Relaxed structures from a DFT study of an adlayer of CN on W(110)

They can include metastable forms and reference structures, such as a clean host or a free molecule. Learned potentials proposed many of the starting structures, and made any amorphous part.

A slab (C5N5W64), relaxed in rev-vdW-DF2 with the first 32 atoms held:
74
Lattice="10.9878 0 0 -3.6626 10.3594 0 0 0 22.5" pbc="T T F"
W 0 0 6
W 2.747 0 6
W 5.494 0 6
W 8.241 0 6
W -0.916 2.59 6
W 1.831 2.59 6
W 4.578 2.59 6
W 7.325 2.59 6
W -1.831 5.18 6
W 0.916 5.18 6
W 3.663 5.18 6
W 6.41 5.18 6
W -2.747 7.769 6
W 0 7.769 6
W 2.747 7.769 6
W 5.494 7.769 6
W 0.916 1.295 8.243
W 3.663 1.295 8.243
W 6.41 1.295 8.243
W 9.156 1.295 8.243
W 0 3.885 8.243
W 2.747 3.885 8.243
W 5.494 3.885 8.243
W 8.241 3.885 8.243
W -0.916 6.475 8.243
W 1.831 6.475 8.243
W 4.578 6.475 8.243
W 7.325 6.475 8.243
W -1.831 9.064 8.243
W 0.916 9.064 8.243
W 3.663 9.064 8.243
W 6.41 9.064 8.243
W -0.914 2.589 10.423
W 4.581 2.591 10.448
W -2.747 7.767 10.448
W 2.748 7.769 10.446
W 8.259 0.018 10.459
W 1.84 2.583 10.512
W 7.324 2.584 10.51
W -1.826 5.183 10.51
W 0.905 5.157 10.459
W 3.668 5.182 10.544
W 6.409 5.18 10.512
W 0.008 7.766 10.54
W 5.494 7.764 10.544
W -3.654 10.353 10.512
W -0.906 10.353 10.506
W 1.837 10.352 10.54
W 9.206 1.33 12.646
W -0.017 3.827 12.646
W 1.866 6.489 12.63
W 3.66 9.027 12.63
W 0.911 1.299 12.676
W 3.712 1.347 12.687
W 6.414 1.304 12.692
W 5.479 3.807 12.697
W 2.771 3.863 12.729
W 8.277 3.859 12.703
W -0.922 6.467 12.692
W 7.393 6.514 12.697
W -1.864 9 12.687
W 6.438 9.049 12.729
W 4.621 6.444 12.839
W 0.909 9.069 12.842
N 7.732 0.39 14.039
C 7.019 4.748 14.027
C 1.444 4.766 14.015
N 0.379 5.529 14.039
C -0.436 10.02 14.041
C 5.144 10 14.015
N 2.162 0.413 14.07
N 5.957 5.499 14.112
C 3.304 7.375 14.097
N 2.247 8.123 14.148

A slab (C5N5W64), relaxed in rev-vdW-DF2 with the first 32 atoms held:
74
Lattice="10.9878 0 0 -3.6626 10.3594 0 0 0 22.5" pbc="T T F"
W 0 0 6
W 2.747 0 6
W 5.494 0 6
W 8.241 0 6
W -0.916 2.59 6
W 1.831 2.59 6
W 4.578 2.59 6
W 7.325 2.59 6
W -1.831 5.18 6
W 0.916 5.18 6
W 3.663 5.18 6
W 6.41 5.18 6
W -2.747 7.769 6
W 0 7.769 6
W 2.747 7.769 6
W 5.494 7.769 6
W 0.916 1.295 8.243
W 3.663 1.295 8.243
W 6.41 1.295 8.243
W 9.156 1.295 8.243
W 0 3.885 8.243
W 2.747 3.885 8.243
W 5.494 3.885 8.243
W 8.241 3.885 8.243
W -0.916 6.475 8.243
W 1.831 6.475 8.243
W 4.578 6.475 8.243
W 7.325 6.475 8.243
W -1.831 9.064 8.243
W 0.916 9.064 8.243
W 3.663 9.064 8.243
W 6.41 9.064 8.243
W 4.579 2.59 10.448
W 10.068 2.592 10.422
W -2.746 7.769 10.448
W 2.744 7.771 10.444
W 8.259 0.019 10.46
W 1.837 2.585 10.51
W 7.321 2.585 10.513
W -1.828 5.185 10.514
W 0.904 5.156 10.46
W 3.668 5.183 10.536
W 6.408 5.181 10.509
W 0.008 7.768 10.545
W 5.493 7.763 10.536
W -3.656 10.356 10.51
W -0.906 10.353 10.509
W 1.836 10.352 10.546
W 9.196 1.334 12.646
W -0.023 3.832 12.646
W 1.867 6.498 12.629
W 3.653 9.024 12.629
W 0.899 1.307 12.672
W 6.405 1.297 12.697
W 3.701 1.351 12.692
W 5.468 3.816 12.693
W 2.763 3.862 12.72
W 8.265 3.867 12.708
W -0.919 6.479 12.698
W 7.382 6.523 12.694
W -1.872 9.009 12.691
W 6.437 9.056 12.72
W 4.6 6.458 12.781
W 0.892 9.082 12.908
N 7.735 0.399 14.043
C 1.444 4.775 14.01
C 6.991 4.769 14.02
N 0.369 5.524 14.042
C 5.137 9.995 14.009
N 2.13 0.438 14.085
N 5.928 5.521 14.1
C 2.243 8.126 14.102
C -0.471 10.045 14.063
N 3.3 7.379 14.171

A slab (C5N5W64), relaxed in rev-vdW-DF2 with the first 32 atoms held:
74
Lattice="10.9878 0 0 -3.6626 10.3594 0 0 0 22.5" pbc="T T F"
W 0 0 6
W 2.747 0 6
W 5.494 0 6
W 8.241 0 6
W -0.916 2.59 6
W 1.831 2.59 6
W 4.578 2.59 6
W 7.325 2.59 6
W -1.831 5.18 6
W 0.916 5.18 6
W 3.663 5.18 6
W 6.41 5.18 6
W -2.747 7.769 6
W 0 7.769 6
W 2.747 7.769 6
W 5.494 7.769 6
W 0.916 1.295 8.243
W 3.663 1.295 8.243
W 6.41 1.295 8.243
W 9.156 1.295 8.243
W 0 3.885 8.243
W 2.747 3.885 8.243
W 5.494 3.885 8.243
W 8.241 3.885 8.243
W -0.916 6.475 8.243
W 1.831 6.475 8.243
W 4.578 6.475 8.243
W 7.325 6.475 8.243
W -1.831 9.064 8.243
W 0.916 9.064 8.243
W 3.663 9.064 8.243
W 6.41 9.064 8.243
W -0.916 2.59 10.447
W 4.581 2.588 10.417
W -2.746 7.769 10.448
W 2.747 7.769 10.447
W 2.764 0.019 10.46
W 1.83 2.589 10.511
W 7.332 2.585 10.512
W -1.829 5.184 10.546
W 0.913 5.182 10.508
W 3.663 5.181 10.511
W 6.398 5.158 10.46
W -0.004 7.766 10.547
W 5.5 7.767 10.538
W -3.658 10.354 10.538
W 1.838 10.354 10.512
W 4.587 10.354 10.507
W 3.704 1.334 12.641
W 5.471 3.832 12.641
W 7.359 6.499 12.634
W -1.843 9.024 12.635
W 0.914 1.294 12.691
W 6.393 1.307 12.673
W 9.202 1.354 12.687
W -0.021 3.813 12.69
W 2.774 3.866 12.678
W 8.27 3.875 12.726
W 1.892 6.518 12.69
W 4.578 6.476 12.691
W 0.935 9.04 12.726
W 3.622 9.002 12.686
W 6.392 9.077 12.841
W -0.875 6.446 12.902
N 2.234 0.397 14.041
C 6.929 4.769 14.012
N 5.865 5.531 14.041
C -0.355 10.007 14.012
C 5.046 10.028 14.04
N 7.645 0.422 14.062
N 1.553 4.729 14.088
C 0.49 5.48 14.058
C -2.216 7.394 14.109
N 7.716 8.14 14.163

A slab (C5N5W64), relaxed in rev-vdW-DF2 with the first 32 atoms held:
74
Lattice="10.9878 0 0 -3.6626 10.3594 0 0 0 22.5" pbc="T T F"
W 0 0 6
W 2.747 0 6
W 5.494 0 6
W 8.241 0 6
W -0.916 2.59 6
W 1.831 2.59 6
W 4.578 2.59 6
W 7.325 2.59 6
W -1.831 5.18 6
W 0.916 5.18 6
W 3.663 5.18 6
W 6.41 5.18 6
W -2.747 7.769 6
W 0 7.769 6
W 2.747 7.769 6
W 5.494 7.769 6
W 0.916 1.295 8.243
W 3.663 1.295 8.243
W 6.41 1.295 8.243
W 9.156 1.295 8.243
W 0 3.885 8.243
W 2.747 3.885 8.243
W 5.494 3.885 8.243
W 8.241 3.885 8.243
W -0.916 6.475 8.243
W 1.831 6.475 8.243
W 4.578 6.475 8.243
W 7.325 6.475 8.243
W -1.831 9.064 8.243
W 0.916 9.064 8.243
W 3.663 9.064 8.243
W 6.41 9.064 8.243
W 4.576 2.592 10.416
W 10.07 2.589 10.447
W 2.747 7.772 10.447
W 8.239 7.771 10.448
W 2.764 0.02 10.46
W 1.826 2.589 10.513
W 7.329 2.587 10.51
W -1.829 5.185 10.54
W 0.912 5.183 10.506
W 3.661 5.185 10.513
W 6.397 5.158 10.461
W -0.004 7.766 10.539
W 5.499 7.768 10.543
W -3.66 10.355 10.544
W 1.836 10.357 10.51
W 4.585 10.355 10.511
W 3.697 1.339 12.64
W 5.464 3.84 12.641
W 7.353 6.506 12.63
W -1.851 9.026 12.63
W 0.904 1.287 12.699
W 6.381 1.316 12.671
W 9.19 1.359 12.691
W -0.032 3.818 12.686
W 2.763 3.875 12.68
W 8.262 3.873 12.72
W 1.883 6.527 12.685
W 4.582 6.489 12.699
W 0.934 9.048 12.72
W 3.614 9.012 12.691
W -0.898 6.463 12.845
W 6.373 9.09 12.906
N 2.237 0.407 14.047
C 6.931 4.778 14.006
C 0.456 5.504 14.037
N 5.856 5.525 14.048
C -0.363 10.003 14.006
N 7.612 0.445 14.078
N 1.521 4.752 14.075
C 7.716 8.141 14.107
C 5.012 10.053 14.062
N -2.216 7.395 14.177

A slab (C6N6W64), relaxed in rev-vdW-DF2 with the first 32 atoms held:
76
Lattice="10.9878 0 0 -3.6626 10.3594 0 0 0 22.5" pbc="T T F"
W 0 0 6
W 2.747 0 6
W 5.494 0 6
W 8.241 0 6
W -0.916 2.59 6
W 1.831 2.59 6
W 4.578 2.59 6
W 7.325 2.59 6
W -1.831 5.18 6
W 0.916 5.18 6
W 3.663 5.18 6
W 6.41 5.18 6
W -2.747 7.769 6
W 0 7.769 6
W 2.747 7.769 6
W 5.494 7.769 6
W 0.916 1.295 8.243
W 3.663 1.295 8.243
W 6.41 1.295 8.243
W 9.156 1.295 8.243
W 0 3.885 8.243
W 2.747 3.885 8.243
W 5.494 3.885 8.243
W 8.241 3.885 8.243
W -0.916 6.475 8.243
W 1.831 6.475 8.243
W 4.578 6.475 8.243
W 7.325 6.475 8.243
W -1.831 9.064 8.243
W 0.916 9.064 8.243
W 3.663 9.064 8.243
W 6.41 9.064 8.243
W -0.913 2.589 10.426
W 4.581 2.589 10.426
W 2.773 0.013 10.47
W 8.267 0.013 10.469
W 1.836 2.582 10.505
W 7.33 2.583 10.504
W -1.831 5.186 10.534
W 0.896 5.16 10.475
W 3.662 5.186 10.534
W 6.39 5.16 10.475
W -2.746 7.766 10.451
W 2.748 7.766 10.451
W -3.648 10.348 10.533
W 1.846 10.348 10.533
W 0.004 7.766 10.573
W 5.498 7.766 10.573
W -1.823 9.022 12.645
W 3.672 9.023 12.645
W 0.915 1.312 12.673
W 3.709 1.336 12.657
W 6.409 1.312 12.674
W 9.203 1.336 12.657
W -0.005 3.818 12.663
W 2.785 3.849 12.703
W 5.489 3.818 12.663
W 8.279 3.849 12.703
W 1.866 6.48 12.65
W 7.36 6.48 12.65
W -0.899 6.417 12.833
W 4.596 6.417 12.834
W 0.935 9.087 12.832
W 6.429 9.087 12.832
C 1.51 4.715 14.034
C 7.004 4.715 14.034
C -0.404 10.044 14.047
C 5.09 10.044 14.046
N 2.19 0.426 14.056
N 7.684 0.426 14.056
N 0.457 5.475 14.105
N 5.951 5.475 14.105
C -2.194 7.37 14.104
C 3.3 7.37 14.105
N 2.251 8.13 14.155
N 7.746 8.13 14.155

A slab (C6N6W64), relaxed in rev-vdW-DF2 with the first 32 atoms held:
76
Lattice="10.9878 0 0 -3.6626 10.3594 0 0 0 22.5" pbc="T T F"
W 0 0 6
W 2.747 0 6
W 5.494 0 6
W 8.241 0 6
W -0.916 2.59 6
W 1.831 2.59 6
W 4.578 2.59 6
W 7.325 2.59 6
W -1.831 5.18 6
W 0.916 5.18 6
W 3.663 5.18 6
W 6.41 5.18 6
W -2.747 7.769 6
W 0 7.769 6
W 2.747 7.769 6
W 5.494 7.769 6
W 0.916 1.295 8.243
W 3.663 1.295 8.243
W 6.41 1.295 8.243
W 9.156 1.295 8.243
W 0 3.885 8.243
W 2.747 3.885 8.243
W 5.494 3.885 8.243
W 8.241 3.885 8.243
W -0.916 6.475 8.243
W 1.831 6.475 8.243
W 4.578 6.475 8.243
W 7.325 6.475 8.243
W -1.831 9.064 8.243
W 0.916 9.064 8.243
W 3.663 9.064 8.243
W 6.41 9.064 8.243
W 4.58 2.588 10.426
W 2.745 7.771 10.425
W 2.758 0.024 10.472
W 5.501 -0.001 10.508
W -0.917 2.591 10.45
W 1.823 2.587 10.527
W 7.339 2.581 10.536
W 0.928 5.205 10.475
W 3.668 5.18 10.502
W 6.406 5.151 10.472
W -2.745 7.769 10.452
W -0.009 7.768 10.537
W 5.507 7.761 10.531
W 4.575 10.33 10.472
W -1.827 5.176 10.58
W -3.657 10.358 10.564
W 9.195 1.309 12.644
W -0.005 3.848 12.649
W -1.835 9.034 12.649
W 3.714 1.328 12.66
W 6.396 1.3 12.68
W 5.464 3.835 12.661
W 2.792 3.866 12.695
W 1.886 6.505 12.664
W 4.552 6.478 12.67
W 7.355 6.482 12.65
W 0.953 9.049 12.709
W 3.633 9.013 12.658
W 0.954 1.308 12.779
W -0.863 6.469 12.839
W 6.391 9.037 12.827
W 8.208 3.866 12.893
C 1.545 4.768 14.028
C -0.306 9.973 14.026
C 5.05 9.99 14.042
N 2.287 0.354 14.093
N 7.645 0.375 14.059
C 9.569 2.938 14.107
C 6.845 4.823 14.066
N 0.489 5.523 14.109
N 5.792 5.583 14.07
C -2.192 7.386 14.102
N -0.353 2.206 14.18
N 7.731 8.123 14.159

A slab (C6N6W64), relaxed in rev-vdW-DF2 with the first 32 atoms held:
76
Lattice="10.9878 0 0 -3.6626 10.3594 0 0 0 22.5" pbc="T T F"
W 0 0 6
W 2.747 0 6
W 5.494 0 6
W 8.241 0 6
W -0.916 2.59 6
W 1.831 2.59 6
W 4.578 2.59 6
W 7.325 2.59 6
W -1.831 5.18 6
W 0.916 5.18 6
W 3.663 5.18 6
W 6.41 5.18 6
W -2.747 7.769 6
W 0 7.769 6
W 2.747 7.769 6
W 5.494 7.769 6
W 0.916 1.295 8.243
W 3.663 1.295 8.243
W 6.41 1.295 8.243
W 9.156 1.295 8.243
W 0 3.885 8.243
W 2.747 3.885 8.243
W 5.494 3.885 8.243
W 8.241 3.885 8.243
W -0.916 6.475 8.243
W 1.831 6.475 8.243
W 4.578 6.475 8.243
W 7.325 6.475 8.243
W -1.831 9.064 8.243
W 0.916 9.064 8.243
W 3.663 9.064 8.243
W 6.41 9.064 8.243
W -0.914 2.589 10.435
W 4.582 2.587 10.448
W 0.919 5.178 10.422
W -2.743 7.767 10.448
W 2.748 7.769 10.435
W 4.581 10.357 10.422
W 1.836 2.584 10.539
W 7.332 2.584 10.534
W -1.824 5.175 10.534
W 3.669 5.177 10.539
W 6.414 5.176 10.516
W 0.007 7.764 10.534
W 5.498 7.764 10.539
W -3.656 10.357 10.539
W -0.911 10.356 10.516
W 1.839 10.355 10.534
W 9.18 1.282 12.616
W 0.02 3.867 12.616
W 1.855 6.461 12.616
W 3.684 9.047 12.616
W 3.728 1.334 12.705
W 6.398 1.304 12.693
W 5.479 3.81 12.705
W 2.789 3.855 12.73
W -0.928 6.483 12.693
W 7.391 6.514 12.705
W -1.846 8.989 12.705
W 6.452 9.035 12.73
W 0.956 1.267 12.812
W 8.251 3.878 12.81
W 4.618 6.446 12.812
W 0.926 9.057 12.81
N 7.729 0.363 14.038
C 1.475 4.783 14.027
N 0.403 5.542 14.037
C 5.138 9.964 14.027
C -0.351 2.191 14.063
N 9.581 2.937 14.1
C 6.959 4.792 14.057
C 3.312 7.37 14.063
N 2.256 8.117 14.1
C -0.367 9.971 14.058
N 2.245 0.355 14.15
N 5.907 5.535 14.15

A slab (C6N6W64), relaxed in rev-vdW-DF2 with the first 32 atoms held:
76
Lattice="10.9878 0 0 -3.6626 10.3594 0 0 0 22.5" pbc="T T F"
W 0 0 6
W 2.747 0 6
W 5.494 0 6
W 8.241 0 6
W -0.916 2.59 6
W 1.831 2.59 6
W 4.578 2.59 6
W 7.325 2.59 6
W -1.831 5.18 6
W 0.916 5.18 6
W 3.663 5.18 6
W 6.41 5.18 6
W -2.747 7.769 6
W 0 7.769 6
W 2.747 7.769 6
W 5.494 7.769 6
W 0.916 1.295 8.243
W 3.663 1.295 8.243
W 6.41 1.295 8.243
W 9.156 1.295 8.243
W 0 3.885 8.243
W 2.747 3.885 8.243
W 5.494 3.885 8.243
W 8.241 3.885 8.243
W -0.916 6.475 8.243
W 1.831 6.475 8.243
W 4.578 6.475 8.243
W 7.325 6.475 8.243
W -1.831 9.064 8.243
W 0.916 9.064 8.243
W 3.663 9.064 8.243
W 6.41 9.064 8.243
W -2.747 7.768 10.425
W 2.746 7.771 10.42
W -0.004 0.011 10.53
W 5.488 0.004 10.534
W 4.581 2.589 10.453
W 10.07 2.59 10.455
W -1.819 5.173 10.534
W 0.941 5.194 10.472
W 3.673 5.17 10.531
W 6.434 5.194 10.473
W 0.003 7.768 10.508
W 5.493 7.765 10.503
W -0.938 10.343 10.47
W 4.557 10.341 10.476
W 1.832 2.59 10.57
W 7.327 2.587 10.578
W 3.677 1.319 12.637
W -0.007 3.848 12.644
W 9.179 1.321 12.652
W 5.493 3.853 12.65
W -0.927 6.479 12.679
W 1.864 6.525 12.655
W 4.557 6.504 12.669
W 7.358 6.525 12.66
W -1.853 9.008 12.655
W 0.932 9.045 12.682
W 3.644 9.005 12.662
W 6.444 9.036 12.694
W 6.429 1.245 12.836
W 0.905 1.259 12.836
W 2.763 3.908 12.832
W 8.239 3.933 12.891
C 2.265 0.306 14.04
C 1.417 4.865 14.04
C 5.167 9.905 14.023
N 7.767 0.287 14.113
C 5.117 2.186 14.096
C 9.556 2.967 14.112
C 6.878 4.896 14.065
N 0.36 5.624 14.065
N 5.813 5.637 14.065
N -0.342 9.904 14.068
N -0.388 2.204 14.189
N 4.082 2.962 14.164

A slab (C7N7W64), relaxed in rev-vdW-DF2 with the first 32 atoms held:
78
Lattice="10.9878 0 0 -3.6626 10.3594 0 0 0 22.5" pbc="T T F"
W 0 0 6
W 2.747 0 6
W 5.494 0 6
W 8.241 0 6
W -0.916 2.59 6
W 1.831 2.59 6
W 4.578 2.59 6
W 7.325 2.59 6
W -1.831 5.18 6
W 0.916 5.18 6
W 3.663 5.18 6
W 6.41 5.18 6
W -2.747 7.769 6
W 0 7.769 6
W 2.747 7.769 6
W 5.494 7.769 6
W 0.916 1.295 8.243
W 3.663 1.295 8.243
W 6.41 1.295 8.243
W 9.156 1.295 8.243
W 0 3.885 8.243
W 2.747 3.885 8.243
W 5.494 3.885 8.243
W 8.241 3.885 8.243
W -0.916 6.475 8.243
W 1.831 6.475 8.243
W 4.578 6.475 8.243
W 7.325 6.475 8.243
W -1.831 9.064 8.243
W 0.916 9.064 8.243
W 3.663 9.064 8.243
W 6.41 9.064 8.243
W -0.912 2.588 10.427
W 4.581 2.588 10.438
W 6.406 5.182 10.434
W -2.744 7.767 10.438
W -0.905 10.351 10.43
W 8.26 0.019 10.48
W 1.845 2.58 10.525
W 7.324 2.586 10.527
W -1.828 5.182 10.527
W 0.904 5.155 10.48
W 2.751 7.767 10.45
W -3.648 10.35 10.525
W 3.666 5.18 10.562
W 0.012 7.762 10.565
W 5.495 7.766 10.562
W 1.842 10.35 10.565
W 3.693 1.276 12.626
W 5.521 3.871 12.63
W 7.347 6.453 12.63
W -1.804 9.041 12.626
W 0.899 1.307 12.671
W 9.22 1.326 12.673
W -0.008 3.815 12.673
W 8.296 3.846 12.706
W 1.877 6.474 12.659
W 3.679 9.021 12.659
W 6.463 1.298 12.805
W 2.751 3.853 12.802
W -0.901 6.423 12.805
W 4.613 6.45 12.829
W 0.931 9.054 12.827
W 6.441 9.072 12.802
N 2.183 0.399 14.046
C 7.036 4.736 14.048
N 7.758 0.365 14.126
C 5.148 2.196 14.07
N 4.084 2.929 14.107
C 1.452 4.756 14.062
N 0.411 5.513 14.126
N 5.974 5.487 14.111
C -2.186 7.363 14.07
C 3.306 7.374 14.113
N 7.756 8.122 14.107
C -0.415 10.005 14.06
C 5.156 9.995 14.062
N 2.25 8.121 14.165

A slab (C7N7W64), relaxed in rev-vdW-DF2 with the first 32 atoms held:
78
Lattice="10.9878 0 0 -3.6626 10.3594 0 0 0 22.5" pbc="T T F"
W 0 0 6
W 2.747 0 6
W 5.494 0 6
W 8.241 0 6
W -0.916 2.59 6
W 1.831 2.59 6
W 4.578 2.59 6
W 7.325 2.59 6
W -1.831 5.18 6
W 0.916 5.18 6
W 3.663 5.18 6
W 6.41 5.18 6
W -2.747 7.769 6
W 0 7.769 6
W 2.747 7.769 6
W 5.494 7.769 6
W 0.916 1.295 8.243
W 3.663 1.295 8.243
W 6.41 1.295 8.243
W 9.156 1.295 8.243
W 0 3.885 8.243
W 2.747 3.885 8.243
W 5.494 3.885 8.243
W 8.241 3.885 8.243
W -0.916 6.475 8.243
W 1.831 6.475 8.243
W 4.578 6.475 8.243
W 7.325 6.475 8.243
W -1.831 9.064 8.243
W 0.916 9.064 8.243
W 3.663 9.064 8.243
W 6.41 9.064 8.243
W -0.908 2.585 10.43
W 0.92 5.179 10.439
W 6.414 5.176 10.43
W 2.742 7.773 10.435
W -0.912 10.357 10.447
W 4.581 10.356 10.439
W 4.596 2.609 10.479
W 7.335 2.577 10.527
W -1.816 5.174 10.527
W 3.66 5.177 10.526
W 8.229 7.746 10.479
W 5.496 7.772 10.526
W 1.838 2.581 10.558
W 0.003 7.771 10.566
W -3.652 10.356 10.558
W 1.831 10.356 10.566
W 9.176 1.284 12.629
W 0.017 3.871 12.629
W 1.854 6.458 12.632
W 3.686 9.05 12.632
W 3.67 1.259 12.657
W 5.548 3.922 12.676
W 8.214 3.904 12.702
W 4.624 6.442 12.704
W 7.309 6.411 12.676
W -1.793 9.071 12.657
W 0.914 1.296 12.777
W 6.441 1.305 12.807
W 2.797 3.888 12.802
W -0.914 6.442 12.807
W 0.941 9.047 12.834
W 6.423 9.016 12.802
C 9.503 2.993 14.025
C 3.362 7.335 14.046
N 7.749 0.349 14.113
N -0.422 2.242 14.114
C 5.147 2.227 14.06
N 4.087 2.957 14.129
C 1.477 4.779 14.068
N 0.423 5.528 14.113
C -2.215 7.355 14.06
N 2.3 8.086 14.104
N 7.731 8.11 14.129
C -0.38 9.981 14.108
C 5.144 9.964 14.067
N 2.225 0.369 14.152

A slab (C7N7W64), relaxed in rev-vdW-DF2 with the first 32 atoms held:
78
Lattice="10.9878 0 0 -3.6626 10.3594 0 0 0 22.5" pbc="T T F"
W 0 0 6
W 2.747 0 6
W 5.494 0 6
W 8.241 0 6
W -0.916 2.59 6
W 1.831 2.59 6
W 4.578 2.59 6
W 7.325 2.59 6
W -1.831 5.18 6
W 0.916 5.18 6
W 3.663 5.18 6
W 6.41 5.18 6
W -2.747 7.769 6
W 0 7.769 6
W 2.747 7.769 6
W 5.494 7.769 6
W 0.916 1.295 8.243
W 3.663 1.295 8.243
W 6.41 1.295 8.243
W 9.156 1.295 8.243
W 0 3.885 8.243
W 2.747 3.885 8.243
W 5.494 3.885 8.243
W 8.241 3.885 8.243
W -0.916 6.475 8.243
W 1.831 6.475 8.243
W 4.578 6.475 8.243
W 7.325 6.475 8.243
W -1.831 9.064 8.243
W 0.916 9.064 8.243
W 3.663 9.064 8.243
W 6.41 9.064 8.243
W -0.911 2.587 10.423
W 4.582 2.588 10.44
W 6.403 5.184 10.433
W -2.744 7.767 10.44
W -0.906 10.352 10.429
W 8.259 0.02 10.481
W 1.844 2.581 10.526
W 7.328 2.591 10.526
W 0.903 5.156 10.481
W 9.156 5.177 10.526
W 2.75 7.768 10.453
W -3.65 10.35 10.526
W 3.661 5.182 10.568
W 0.011 7.762 10.562
W 5.491 7.77 10.568
W 1.842 10.352 10.562
W 3.692 1.278 12.626
W 5.511 3.882 12.626
W 7.333 6.458 12.626
W -1.805 9.042 12.626
W 0.89 1.313 12.672
W 9.213 1.334 12.671
W -0.018 3.818 12.671
W 8.28 3.857 12.681
W 1.87 6.482 12.664
W 3.668 9.025 12.664
W 6.462 1.302 12.801
W 2.752 3.856 12.806
W -0.905 6.423 12.801
W 0.921 9.061 12.823
W 6.438 9.069 12.806
W 4.598 6.461 12.883
N 2.17 0.408 14.043
N 7.756 0.374 14.126
C 5.149 2.205 14.062
N 4.072 2.919 14.112
N 7.031 4.74 14.083
C 1.443 4.757 14.059
N 0.401 5.512 14.126
C 5.968 5.491 14.07
C -2.194 7.36 14.062
C 3.277 7.394 14.13
N 7.762 8.136 14.111
C -0.428 10.014 14.06
C 5.152 10.003 14.059
N 2.223 8.14 14.176

A slab (C7N7W64), relaxed in rev-vdW-DF2 with the first 32 atoms held:
78
Lattice="10.9878 0 0 -3.6626 10.3594 0 0 0 22.5" pbc="T T F"
W 0 0 6
W 2.747 0 6
W 5.494 0 6
W 8.241 0 6
W -0.916 2.59 6
W 1.831 2.59 6
W 4.578 2.59 6
W 7.325 2.59 6
W -1.831 5.18 6
W 0.916 5.18 6
W 3.663 5.18 6
W 6.41 5.18 6
W -2.747 7.769 6
W 0 7.769 6
W 2.747 7.769 6
W 5.494 7.769 6
W 0.916 1.295 8.243
W 3.663 1.295 8.243
W 6.41 1.295 8.243
W 9.156 1.295 8.243
W 0 3.885 8.243
W 2.747 3.885 8.243
W 5.494 3.885 8.243
W 8.241 3.885 8.243
W -0.916 6.475 8.243
W 1.831 6.475 8.243
W 4.578 6.475 8.243
W 7.325 6.475 8.243
W -1.831 9.064 8.243
W 0.916 9.064 8.243
W 3.663 9.064 8.243
W 6.41 9.064 8.243
W 10.979 0.006 10.431
W 1.828 2.591 10.44
W 3.671 5.174 10.429
W -0.001 7.77 10.422
W 5.491 7.772 10.44
W 2.737 0.007 10.524
W 7.326 2.589 10.452
W -1.818 5.205 10.482
W 0.918 5.18 10.528
W 2.747 7.767 10.528
W 8.231 7.776 10.524
W 1.812 10.339 10.482
W 8.232 0.005 10.568
W 4.584 2.589 10.559
W 10.064 2.596 10.568
W 6.412 5.175 10.559
W 0.895 1.304 12.631
W 2.747 3.89 12.62
W 4.573 6.472 12.62
W 6.392 9.079 12.631
W 6.417 1.33 12.659
W 8.211 3.865 12.659
W -0.892 6.535 12.673
W 1.801 6.496 12.685
W -1.797 9.04 12.669
W 0.866 9.021 12.673
W 3.634 1.286 12.799
W -0.016 3.929 12.808
W 5.493 3.885 12.83
W 7.324 6.505 12.8
W 3.615 9.065 12.808
W 9.164 1.289 12.884
C 10.528 0.325 14.078
C 4.926 0.363 14.053
N 2.321 2.222 14.113
C 7.839 2.226 14.119
C 1.289 2.998 14.057
C 4.13 4.849 14.052
N -1.31 4.855 14.133
N 3.065 5.602 14.07
C 8.624 5.593 14.053
N 6.004 7.431 14.113
C 4.928 8.145 14.057
N -3.059 9.933 14.057
N 2.31 9.976 14.134
N 6.786 2.971 14.205

A slab (C8N8W64), relaxed in rev-vdW-DF2 with the first 32 atoms held:
80
Lattice="10.9878 0 0 -3.6626 10.3594 0 0 0 22.5" pbc="T T F"
W 0 0 6
W 2.747 0 6
W 5.494 0 6
W 8.241 0 6
W -0.916 2.59 6
W 1.831 2.59 6
W 4.578 2.59 6
W 7.325 2.59 6
W -1.831 5.18 6
W 0.916 5.18 6
W 3.663 5.18 6
W 6.41 5.18 6
W -2.747 7.769 6
W 0 7.769 6
W 2.747 7.769 6
W 5.494 7.769 6
W 0.916 1.295 8.243
W 3.663 1.295 8.243
W 6.41 1.295 8.243
W 9.156 1.295 8.243
W 0 3.885 8.243
W 2.747 3.885 8.243
W 5.494 3.885 8.243
W 8.241 3.885 8.243
W -0.916 6.475 8.243
W 1.831 6.475 8.243
W 4.578 6.475 8.243
W 7.325 6.475 8.243
W -1.831 9.064 8.243
W 0.916 9.064 8.243
W 3.663 9.064 8.243
W 6.41 9.064 8.243
W -0.911 2.587 10.437
W 4.583 2.587 10.437
W 0.92 5.177 10.437
W 6.414 5.177 10.437
W -2.742 7.767 10.438
W 2.752 7.766 10.437
W -0.911 10.356 10.437
W 4.583 10.356 10.437
W 1.84 2.584 10.554
W 7.334 2.584 10.554
W -1.822 5.174 10.554
W 3.671 5.174 10.554
W 0.009 7.764 10.553
W 5.503 7.764 10.554
W -3.654 10.353 10.554
W 1.84 10.353 10.553
W 3.698 1.271 12.637
W 9.192 1.27 12.637
W 0.035 3.859 12.637
W 5.529 3.861 12.637
W 7.36 6.449 12.637
W 1.867 6.45 12.637
W -1.796 9.039 12.637
W 3.698 9.04 12.637
W 0.948 1.273 12.8
W 6.442 1.273 12.799
W 2.779 3.863 12.8
W 8.273 3.862 12.8
W -0.884 6.452 12.8
W 4.61 6.452 12.799
W 0.948 9.042 12.799
W 6.442 9.042 12.8
N 2.264 0.343 14.117
N 7.757 0.342 14.118
C -0.345 2.187 14.075
C 5.149 2.187 14.075
N 4.095 2.933 14.118
N 9.588 2.932 14.118
C 1.486 4.777 14.075
C 6.979 4.776 14.075
N 0.432 5.522 14.118
N 5.926 5.522 14.118
C -2.177 7.367 14.075
C 3.317 7.367 14.075
N 2.263 8.111 14.118
N 7.757 8.112 14.118
C -0.346 9.957 14.074
C 5.148 9.957 14.075
